Relaxed structures from a DFT study of F on O's site in amorphous In2O3

They can include metastable forms and reference structures, such as a clean host or a free molecule. Learned potentials proposed many of the starting structures, and made any amorphous part.

A periodic cell (FIn72O107, charge +1), relaxed in r2SCAN:
180
Lattice="13.4333 0 0 0 13.4333 0 0 0 13.4333" pbc="T T T"
In 9.936 6.707 0.139
In 13.114 8.062 0.051
O 11.978 0.324 0.19
In 9.797 10.092 0.227
In 2.065 10.782 0.163
In 7.567 1.141 0.321
O 6.814 3.056 0.301
O 1.094 3.988 0.413
O 5.562 7.379 0.372
O 3.988 4.689 0.774
In 12.573 4.773 0.855
In 12.65 11.78 0.925
O 3.029 12.425 0.948
O 11.176 8.417 1.069
O 0.52 9.659 1.131
In 8.023 4.374 1.331
O 6.004 13.401 1.308
In 2.736 2.894 1.419
In 7.282 8.348 1.371
O 6.083 10.138 1.44
O 1.115 1.411 1.5
O 3.453 9.637 1.52
In 10.579 1.116 1.648
O 12.067 2.84 1.692
O 8.429 6.551 1.675
In 7.49 11.793 1.765
O 0.101 6.519 1.935
O 10.887 5.404 1.958
O 8.654 9.916 2.005
In 4.934 6.214 2.076
In 1.948 8.286 2.071
O 8.636 0.256 2.156
O 10.996 11.592 2.277
O 9.227 2.968 2.402
O 0.343 12.194 2.646
O 6.531 4.971 2.725
In 2.117 13.238 2.652
O 3.576 1.466 2.778
O 3.036 6.647 2.813
In 11.551 7.201 2.757
In 4.708 10.46 3.057
In 13.423 2.155 3.237
O 1.802 3.569 3.209
In 5.306 0.415 3.337
O 6.297 7.683 3.261
O 6.466 2.149 3.445
O 11.633 0.887 3.502
In 1.279 5.579 3.453
In 10.145 10.011 3.462
In 10.737 3.873 3.569
O 6.338 11.888 3.582
In 8.086 6.6 3.848
O 3.628 12.176 3.817
In 8.383 1.553 3.905
O 9.898 7.898 3.945
O 1.373 8.81 4.013
In 12.206 12.376 4.028
O 12.69 3.843 4.326
O 1.278 0.966 4.509
In 6.095 3.97 4.522
O 12.477 6.991 4.545
In 3.034 2.406 4.631
O 11.89 10.406 4.59
O 9.537 5.232 4.72
O 4.665 9.403 4.864
O 4.131 4.208 4.977
O 9.048 10.78 4.998
O 9.851 2.535 5.113
In 13.017 8.883 5.221
O 4.577 0.998 5.404
O 1.418 5.654 5.438
In 7.282 11.743 5.434
O 7.882 0.277 5.477
O 6.81 5.859 5.454
In 5.748 7.712 5.578
In 2.717 8.876 5.555
In 10.772 6.668 5.796
F 7.93 8.247 5.807
In 3.654 12.358 5.939
O 7.087 3.002 6.07
O 12.313 13.06 6.141
In 0.185 4.151 6.29
In 10.945 1.468 6.49
O 2.129 2.987 6.462
In 3.151 5.221 6.527
O 3.759 7.291 6.515
O 2.466 10.714 6.539
In 0.64 0.724 6.578
In 8.677 4.128 6.553
In 6.378 1.095 6.696
O 11.214 8.516 6.712
In 9.378 9.676 6.729
O 5.568 12.193 6.714
O 0.842 8.562 6.798
O 12.227 5.574 6.949
O 12.795 2.354 7.057
O 2.503 0.097 7.219
O 7.772 10.973 7.342
O 9.493 5.901 7.379
O 6.056 7.967 7.755
In 3.212 1.894 7.877
O 10.024 3.075 7.87
O 1.46 5.266 7.941
In 0.327 6.956 8.014
O 10.369 0.237 8.086
O 5.217 2.086 8.197
In 7.773 6.888 8.21
O 10.427 10.903 8.161
In 1.508 10.081 8.307
In 12.03 12.25 8.345
In 6.001 10.796 8.393
O 7.589 0.66 8.52
In 11.049 4.868 8.545
O 4.061 5.146 8.512
O 9.053 8.511 8.564
O 7.39 4.791 8.662
In 4.142 7.758 8.684
O 0.166 0.288 8.756
In 8.856 12.146 8.798
In 11.185 8.816 8.902
O 12.895 10.251 8.924
O 4.288 9.886 9.029
O 1.983 8.119 9.09
In 5.587 4.013 9.303
O 12.157 6.944 9.345
In 9.364 1.643 9.381
O 2.082 2.641 9.435
O 12.839 4.128 9.508
In 13.044 2.115 9.638
In 2.282 4.792 9.764
O 5.523 12.381 9.763
O 1.9 11.358 9.855
In 6.139 0.932 10.025
O 7.69 10.718 9.996
O 7.703 6.978 10.428
O 10.349 4.98 10.526
O 12.156 12.422 10.538
O 11.143 1.711 10.646
In 3.834 11.356 10.607
O 5.015 2.523 10.736
O 3.96 7.118 10.714
O 9.008 13.124 10.671
O 8.39 2.845 10.78
In 8.211 4.944 10.771
In 8.468 8.916 10.775
In 0.914 12.889 10.822
O 10.578 9.3 10.868
In 12.474 5.54 11.036
O 1.152 5.982 11.131
In 2.05 8.078 11.229
In 12.4 10.442 11.189
In 2.848 2.005 11.311
O 6.106 4.986 11.358
O 3.102 13.344 11.357
O 0.696 1.494 11.486
O 3.163 4.149 11.581
In 5.844 7.058 11.624
O 0.094 8.789 11.604
In 7.079 11.868 11.615
O 6.335 9.063 11.728
In 10.71 13.283 11.89
In 10.201 3.167 11.985
O 3.097 9.775 12.043
O 6.45 0.441 12.077
O 5.109 11.494 12.385
O 12.175 3.678 12.484
O 0.503 11.712 12.577
In 5.14 3.604 12.651
O 11.245 11.226 12.837
O 9.063 4.864 12.92
O 11.967 6.382 12.881
In 2.308 5.446 12.984
O 8.753 8.378 12.961
O 9.591 1.453 13.17
O 3.799 1.97 13.249
In 4.898 9.539 13.215
In 4.484 13.357 13.205
In 13.281 1.999 13.349
O 8.342 11.669 13.262
O 1.884 7.426 13.399

A periodic cell (FIn72O107, charge +1), relaxed in HSE06:
180
Lattice="13.4333 0 0 0 13.4333 0 0 0 13.4333" pbc="T T T"
In 9.953 6.742 0.145
In 13.136 8.046 0.051
O 11.967 0.337 0.172
In 2.067 10.767 0.171
In 7.572 1.136 0.305
O 6.833 3.054 0.286
O 1.098 3.976 0.406
O 5.57 7.393 0.35
In 9.852 10.178 0.39
O 3.983 4.679 0.753
In 12.581 4.77 0.853
In 12.645 11.809 0.889
O 3.019 12.415 0.951
O 11.214 8.379 1.089
O 0.561 9.615 1.132
In 8.036 4.379 1.307
In 7.294 8.37 1.344
O 6 13.422 1.317
In 2.736 2.869 1.407
O 6.067 10.154 1.45
O 1.114 1.4 1.49
O 3.458 9.635 1.529
In 10.568 1.176 1.612
O 8.434 6.546 1.649
O 12.082 2.833 1.675
In 7.456 11.804 1.785
O 10.913 5.395 1.974
In 4.969 6.223 2.036
O 0.125 6.478 1.964
O 8.643 0.271 2.147
In 1.966 8.283 2.076
O 8.607 9.928 2.079
O 10.985 11.412 2.18
O 9.236 2.985 2.401
O 0.321 12.197 2.616
O 6.526 4.948 2.689
In 2.111 13.223 2.651
O 3.569 1.449 2.782
O 3.077 6.651 2.775
In 11.572 7.181 2.768
In 4.706 10.451 3.071
In 13.41 2.126 3.218
O 1.81 3.543 3.189
O 6.31 7.675 3.184
In 5.306 0.431 3.35
O 11.623 0.824 3.422
In 1.38 5.555 3.409
O 6.471 2.153 3.486
In 10.106 9.978 3.53
In 10.729 3.887 3.575
O 6.324 11.906 3.604
In 8.075 6.612 3.809
O 3.605 12.153 3.828
In 8.387 1.546 3.881
O 9.883 7.877 3.937
O 1.382 8.786 4.025
In 12.203 12.355 4.005
O 12.655 3.765 4.332
O 1.263 0.961 4.487
In 6.087 3.993 4.509
In 3.025 2.397 4.626
O 12.436 7.021 4.573
O 11.891 10.409 4.578
O 9.533 5.236 4.721
O 4.647 9.341 4.837
O 4.128 4.189 4.989
O 9.055 10.823 5.047
O 9.847 2.509 5.105
In 13.018 8.89 5.21
O 4.578 1 5.403
O 1.421 5.613 5.393
O 6.791 5.891 5.378
O 7.841 0.316 5.473
In 7.281 11.781 5.454
In 5.739 7.698 5.601
In 2.712 8.869 5.57
In 10.746 6.682 5.814
F 7.861 8.345 5.772
In 3.64 12.357 5.939
O 7.063 3.078 6.102
O 12.304 13.079 6.108
In 0.161 4.159 6.254
O 2.115 2.977 6.447
In 10.952 1.472 6.497
In 8.723 4.112 6.508
In 3.134 5.21 6.525
O 3.732 7.285 6.539
In 0.622 0.737 6.559
O 2.489 10.691 6.569
In 6.377 1.163 6.693
O 11.16 8.537 6.705
O 5.546 12.168 6.694
O 0.812 8.566 6.802
In 9.331 9.699 6.771
O 12.203 5.564 6.943
O 12.791 2.362 7.029
O 2.484 0.117 7.175
O 9.468 5.884 7.382
O 7.764 11.033 7.378
O 6.044 7.859 7.76
In 3.203 1.899 7.855
O 10.023 3.074 7.86
O 1.436 5.273 7.917
In 0.333 6.964 8.019
O 10.37 0.249 8.084
O 5.196 2.064 8.211
O 10.419 10.923 8.175
In 7.781 6.875 8.28
In 1.48 10.092 8.312
In 5.996 10.882 8.406
In 12.021 12.261 8.353
O 7.585 0.684 8.535
In 11.051 4.851 8.541
O 4.005 5.025 8.501
O 9.03 8.518 8.567
O 0.142 0.292 8.735
O 7.364 4.814 8.745
In 4.143 7.808 8.684
In 8.867 12.159 8.835
In 11.175 8.811 8.871
O 12.883 10.262 8.909
O 1.988 8.152 9.093
O 4.351 9.899 9.059
In 5.572 4.013 9.324
O 12.17 6.954 9.329
In 9.37 1.649 9.384
O 2.078 2.598 9.433
O 12.838 4.11 9.52
In 13.054 2.101 9.652
In 2.236 4.74 9.735
O 1.916 11.377 9.839
O 5.497 12.402 9.778
In 6.142 0.924 10.034
O 7.71 10.745 10.046
O 10.361 4.991 10.511
O 7.744 7 10.491
O 12.187 12.409 10.541
O 11.157 1.714 10.639
In 3.831 11.353 10.62
O 3.99 7.153 10.689
O 9.046 13.153 10.671
O 5.043 2.521 10.751
O 8.437 2.866 10.784
In 8.211 4.95 10.804
In 8.496 8.944 10.834
O 10.6 9.274 10.819
In 0.918 12.871 10.839
In 12.471 5.548 11.023
O 1.155 5.97 11.096
In 2.058 8.066 11.23
In 12.375 10.418 11.176
In 2.863 1.989 11.306
O 6.103 5.005 11.39
O 3.099 13.338 11.377
O 0.703 1.475 11.489
O 3.146 4.124 11.553
In 5.854 7.08 11.619
O 0.115 8.809 11.623
In 7.077 11.844 11.669
O 6.372 9.074 11.784
In 10.74 13.295 11.869
In 10.222 3.179 11.972
O 6.466 0.417 12.078
O 3.101 9.768 12.054
O 5.099 11.496 12.392
O 12.181 3.675 12.489
O 0.515 11.707 12.596
In 5.145 3.604 12.657
O 11.238 11.231 12.8
O 9.095 4.889 12.918
O 11.984 6.376 12.878
In 2.305 5.414 12.955
O 8.825 8.463 13.017
O 9.589 1.479 13.162
O 3.808 1.963 13.245
In 4.898 9.545 13.228
In 4.477 13.349 13.222
In 13.289 2.001 13.342
O 8.334 11.683 13.313
O 1.884 7.384 13.378

A periodic cell (FIn72O107, charge -1), relaxed in r2SCAN:
180
Lattice="13.4333 0 0 0 13.4333 0 0 0 13.4333" pbc="T T T"
In 13.143 8.05 0.029
O 12.065 0.371 0.057
In 9.943 6.729 0.101
In 2.104 10.78 0.158
O 6.824 3.087 0.263
O 5.545 7.397 0.341
O 1.079 3.994 0.426
In 7.567 1.183 0.475
In 9.917 10.193 0.459
O 3.974 4.702 0.79
In 12.546 4.793 0.847
In 12.74 11.876 0.868
O 11.213 8.438 1.014
O 2.974 12.439 0.988
O 0.555 9.662 1.096
In 7.981 4.419 1.309
In 7.317 8.375 1.321
In 2.762 2.859 1.446
O 6.116 10.127 1.409
O 1.127 1.406 1.504
O 5.968 13.374 1.465
O 8.401 6.554 1.604
O 3.485 9.637 1.561
In 10.637 0.811 1.671
O 12.04 2.845 1.663
In 7.469 11.793 1.776
O 10.872 5.486 1.913
O 0.076 6.571 1.909
O 10.926 12.033 1.986
In 4.892 6.275 2.079
In 1.937 8.307 2.086
O 8.577 0.297 2.187
O 8.709 9.926 2.155
O 9.152 3.036 2.359
O 6.501 5.029 2.738
In 11.504 7.314 2.736
O 0.268 12.208 2.705
In 2.109 13.211 2.736
O 3.605 1.431 2.806
O 2.977 6.65 2.834
In 4.824 10.408 3.118
In 0.004 2.179 3.215
O 1.815 3.596 3.196
O 6.27 7.728 3.185
O 6.384 2.28 3.327
In 5.381 0.409 3.543
In 10.731 3.852 3.461
In 1.16 5.577 3.465
O 11.715 0.971 3.577
O 6.524 11.665 3.673
In 7.972 6.502 3.786
In 8.31 1.67 3.856
O 3.752 12.176 3.872
O 9.752 7.743 3.966
O 1.291 8.861 4.005
In 9.596 9.838 4.034
In 11.89 12.279 3.956
O 12.722 4.01 4.147
O 11.682 10.166 4.078
O 1.318 0.982 4.471
O 12.409 7.043 4.519
In 3.004 2.438 4.62
In 6.041 3.974 4.55
O 9.499 5.17 4.661
O 4.58 9.31 4.86
O 4.084 4.249 5.009
O 9.939 12.844 4.953
O 7.207 0.376 5.095
O 9.802 2.531 5.071
In 12.905 8.966 5.165
In 8.026 11.953 5.186
O 6.739 5.883 5.431
O 4.436 1.099 5.504
O 1.34 5.666 5.457
In 2.635 8.841 5.542
In 5.683 7.695 5.622
In 10.707 6.641 5.744
F 7.775 8.399 5.764
In 10.905 1.005 6.02
In 3.658 12.346 6.003
O 7.072 2.998 6.081
In 0.09 4.074 6.208
O 12.512 12.702 6.156
In 8.773 4.025 6.437
In 0.613 0.66 6.502
O 2.045 3 6.459
O 12.636 2.192 6.583
In 3.077 5.22 6.556
O 3.68 7.299 6.556
O 2.497 10.668 6.559
O 11.133 8.54 6.664
In 6.261 1.089 6.805
O 0.72 8.611 6.763
O 12.184 5.545 6.886
In 9.234 9.644 6.879
O 5.434 12.464 7.002
O 2.43 0.05 7.242
O 7.817 11.21 7.188
O 9.429 5.894 7.318
In 3.196 1.855 7.801
O 6.042 7.847 7.772
O 10.038 3.165 7.865
In 0.294 6.931 7.901
O 10.41 0.228 7.997
O 1.401 5.244 7.95
O 5.157 2.201 8.211
O 10.417 10.874 8.184
In 7.75 6.807 8.278
In 1.487 10.099 8.299
In 12.06 12.237 8.304
In 6.05 11.054 8.407
O 7.654 0.739 8.495
In 11.011 4.907 8.522
O 4.01 5.18 8.54
O 9.019 8.46 8.595
O 0.141 0.362 8.748
In 4.148 7.834 8.694
O 7.354 4.772 8.769
In 8.913 12.211 8.806
In 11.2 8.796 8.874
O 12.895 10.241 8.927
O 1.991 8.15 9.055
O 4.429 9.967 9.068
In 9.479 1.722 9.241
In 5.517 4.016 9.317
O 12.141 6.898 9.285
O 2.138 2.618 9.426
O 12.821 4.088 9.452
In 13.04 2.102 9.731
In 2.247 4.757 9.754
O 1.953 11.396 9.813
O 7.741 10.729 9.939
O 5.687 12.509 9.956
In 6.522 1.074 10.259
O 10.322 4.911 10.516
O 7.763 6.972 10.51
O 12.159 12.418 10.503
In 3.888 11.415 10.621
O 11.117 1.705 10.651
O 8.328 2.721 10.743
O 3.987 7.185 10.717
O 8.969 13.144 10.688
O 5.101 2.502 10.795
In 8.181 4.877 10.806
In 8.498 8.942 10.837
O 10.612 9.248 10.827
In 0.93 12.894 10.805
In 12.459 5.489 11.012
O 1.14 5.959 11.122
In 2.06 8.077 11.21
In 12.396 10.431 11.174
In 2.937 1.964 11.274
O 6.087 5.011 11.395
O 3.093 13.312 11.415
O 0.743 1.507 11.492
O 3.168 4.133 11.575
In 5.871 7.091 11.615
O 0.108 8.778 11.574
In 7.082 11.823 11.648
O 6.394 9.107 11.756
In 10.701 13.269 11.872
In 10.176 3.102 12.037
O 3.113 9.782 12.026
O 6.508 0.418 12.263
O 12.169 3.69 12.448
O 5.099 11.501 12.454
O 0.543 11.687 12.531
In 5.12 3.629 12.674
O 11.966 6.388 12.833
O 11.277 11.225 12.8
O 9.07 4.843 12.895
In 2.3 5.43 12.98
O 8.819 8.479 13.029
O 9.609 1.394 13.221
In 4.891 9.526 13.225
O 3.811 1.964 13.259
O 8.357 11.613 13.303
In 4.502 13.354 13.319
In 13.316 2.051 13.351
O 1.908 7.421 13.374

A periodic cell (FIn72O107, charge -1), relaxed in HSE06:
180
Lattice="13.4333 0 0 0 13.4333 0 0 0 13.4333" pbc="T T T"
O 12.07 0.373 0.044
In 9.96 6.737 0.117
In 13.162 8.041 0.055
In 2.114 10.767 0.172
O 6.83 3.076 0.27
O 5.554 7.412 0.325
In 7.582 1.174 0.402
O 1.089 3.991 0.424
In 9.934 10.217 0.491
O 3.978 4.696 0.775
In 12.555 4.793 0.846
In 12.749 11.903 0.853
O 11.236 8.425 1.048
O 2.98 12.433 0.986
O 0.604 9.626 1.113
In 7.992 4.413 1.297
In 7.338 8.385 1.31
In 2.763 2.843 1.437
O 6.126 10.134 1.426
O 5.978 13.397 1.428
O 1.129 1.405 1.492
In 10.631 0.786 1.645
O 12.064 2.852 1.634
O 8.404 6.546 1.59
O 3.508 9.643 1.572
In 7.46 11.807 1.771
O 10.883 5.476 1.917
O 0.088 6.534 1.936
In 4.929 6.279 2.045
O 10.937 12.016 1.962
In 1.975 8.314 2.102
O 8.573 0.308 2.152
O 8.715 9.947 2.166
O 9.153 3.055 2.371
O 6.502 5.008 2.723
O 0.268 12.207 2.688
In 2.106 13.208 2.727
O 3.597 1.421 2.804
O 3.015 6.648 2.797
In 11.504 7.28 2.751
O 6.294 7.719 3.12
In 4.839 10.414 3.133
In 13.427 2.167 3.192
O 1.829 3.577 3.182
O 6.387 2.271 3.374
In 1.25 5.559 3.424
In 5.377 0.417 3.521
O 11.711 0.953 3.506
In 10.722 3.853 3.466
O 6.515 11.724 3.668
In 8.318 1.656 3.821
In 7.96 6.497 3.761
O 3.739 12.162 3.88
In 11.882 12.283 3.941
O 9.733 7.733 3.967
O 1.309 8.826 4.025
In 9.601 9.82 4.04
O 12.698 3.967 4.133
O 11.68 10.184 4.121
O 1.304 0.987 4.454
O 12.364 7.056 4.546
In 2.995 2.422 4.623
In 6.031 3.981 4.555
O 9.492 5.163 4.67
O 4.579 9.266 4.838
O 9.961 12.841 4.942
O 4.078 4.222 5.035
O 7.274 0.396 5.133
O 9.785 2.505 5.069
In 12.907 8.956 5.157
In 8.047 11.961 5.187
O 1.336 5.621 5.417
O 6.707 5.906 5.378
O 4.454 1.091 5.469
In 2.639 8.857 5.563
In 5.669 7.682 5.659
In 10.678 6.642 5.766
F 7.721 8.451 5.773
In 10.884 0.99 6.042
In 3.649 12.367 6.001
O 7.027 3.054 6.138
In 0.059 4.075 6.162
O 12.505 12.723 6.166
In 8.789 3.99 6.426
In 0.594 0.682 6.49
O 12.614 2.196 6.543
O 2.025 2.99 6.457
In 3.055 5.215 6.553
O 3.658 7.302 6.579
O 2.516 10.667 6.589
O 11.096 8.537 6.67
In 6.256 1.103 6.783
O 0.703 8.614 6.767
O 12.163 5.528 6.894
In 9.215 9.66 6.882
O 5.422 12.476 6.989
O 2.421 0.094 7.2
O 7.816 11.237 7.201
O 9.406 5.867 7.324
In 3.167 1.882 7.818
O 6.022 7.773 7.79
O 10.004 3.146 7.892
O 1.399 5.28 7.943
In 0.275 6.938 7.899
O 10.39 0.231 8.01
O 10.416 10.884 8.175
O 5.142 2.111 8.264
In 7.758 6.8 8.315
In 1.463 10.111 8.307
In 12.055 12.254 8.31
In 6.048 11.086 8.39
O 7.626 0.74 8.534
In 11.002 4.874 8.525
O 3.973 5.041 8.516
O 8.995 8.473 8.588
O 0.123 0.38 8.742
In 4.139 7.893 8.699
O 7.335 4.788 8.827
In 8.922 12.205 8.822
In 11.182 8.804 8.855
O 12.883 10.254 8.921
O 1.997 8.195 9.072
O 4.466 9.98 9.07
In 9.448 1.707 9.287
In 5.522 4.003 9.321
O 12.155 6.934 9.276
O 2.116 2.607 9.447
O 12.812 4.083 9.465
In 2.223 4.74 9.741
In 13.044 2.102 9.752
O 1.96 11.409 9.811
O 5.633 12.474 9.943
O 7.737 10.75 9.961
In 6.34 1.013 10.168
O 10.344 4.982 10.508
O 7.771 6.988 10.531
O 12.199 12.4 10.513
In 3.877 11.392 10.633
O 11.136 1.703 10.652
O 3.999 7.197 10.688
O 9.031 13.133 10.684
O 5.091 2.525 10.804
O 8.427 2.789 10.791
In 8.196 4.899 10.836
O 10.601 9.26 10.795
In 0.938 12.884 10.826
In 8.496 8.955 10.853
In 12.451 5.516 11.001
O 1.138 5.959 11.103
In 2.059 8.068 11.218
In 12.381 10.409 11.169
In 2.917 1.975 11.295
O 6.096 5.024 11.429
O 3.109 13.326 11.408
O 0.742 1.492 11.507
O 3.153 4.13 11.566
In 5.867 7.097 11.61
O 0.123 8.8 11.614
In 7.091 11.836 11.656
O 6.411 9.1 11.777
In 10.744 13.279 11.851
In 10.199 3.114 12.037
O 3.126 9.772 12.044
O 6.511 0.418 12.196
O 12.176 3.702 12.443
O 5.107 11.504 12.448
O 0.568 11.692 12.558
In 5.129 3.633 12.681
O 11.983 6.395 12.843
O 11.293 11.209 12.801
O 9.097 4.86 12.905
In 2.298 5.413 12.969
O 8.855 8.499 13.05
O 9.627 1.397 13.22
In 4.913 9.539 13.237
O 3.82 1.963 13.257
O 8.347 11.612 13.313
In 4.495 13.35 13.312
In 13.311 2.062 13.354
O 1.911 7.392 13.365
